Y2Cu4As5 (I4/mmm)

This crystal was built from Y2Cu4Sb5 (I4/mmm; itself a constructed crystal) by replacing Sb by As.

Method
r2SCAN: meta-GGA DFT (our DFT code), gave the structure
HSE06: hybrid DFT (our DFT code), relaxed for itself
PBEsol: plane-wave DFT (our DFT code), relaxed for itself
PET-OMAD-S: machine-learned potential, relaxed for itself

Computing times, on virtual CPUs of a shared AMD EPYC server
Method | k-points | One run
r2SCAN (our DFT code) | 8×8×8 | 1.9 min on 1 CPU
r2SCAN (VASP) | 8×8×8 | not given
PBEsol (our DFT code) | 8×8×8 | 75 s on 1 CPU
r2SCAN+rVV10 (our DFT code) | 8×8×8 | 31 s on 2 CPUs
HSE06 (our DFT code) | 8×8×8 | 48 s on 16 CPUs
PET-OMAD-S | n/a | under 1 s on 1 CPU
One run is the wall time to compute the 11-atom cell from scratch, at fixed geometry with those k-points, plus any analysis of its bands, orbitals and charges, which differs between methods.

HSE06 tends to make a metal's bands too wide and its moments too large, so a GGA is often nearer to measurement. The density of states is a broadened average over interpolated bands, and can be 20% or more from the value at the Fermi level itself.

Structure
The crystal is tetragonal, I4/mmm (No. 139), with a = 3.932 Å, c = 25.273 Å. Its sites are Cu 8g (0, 1/2, 0.0567); Y 4e (0, 0, 0.1587); As 2a (0, 0, 0), 4d (0, 1/2, 1/4), 4e (0, 0, 0.3837).

Stability
At 0 K, PBEsol finds no imaginary vibration at the zone centre.

Properties
Property | r2SCAN | HSE06 | PBEsol | PET-OMAD-S
Formation energy (eV/atom) | −0.674 | −0.702 | −0.610 | −0.609
Volume per atom (Å³) | 17.76 | 17.80 | 17.21 | 17.20
Bulk modulus (GPa) | n/a | n/a | 103 | 95
Density of states within 0.4 eV of E_F (states/eV per atom) | 0.30 | 0.25 | 0.30 | n/a
Shear modulus (GPa) | n/a | n/a | 48 | 44
Debye temperature from elasticity (K) | n/a | n/a | 334 | 321
Highest phonon at Γ (cm⁻¹) | n/a | n/a | 233 | 224

It has no band gap in r2SCAN, and the states at the Fermi level are mainly As p and Cu d. It has none in HSE06 either.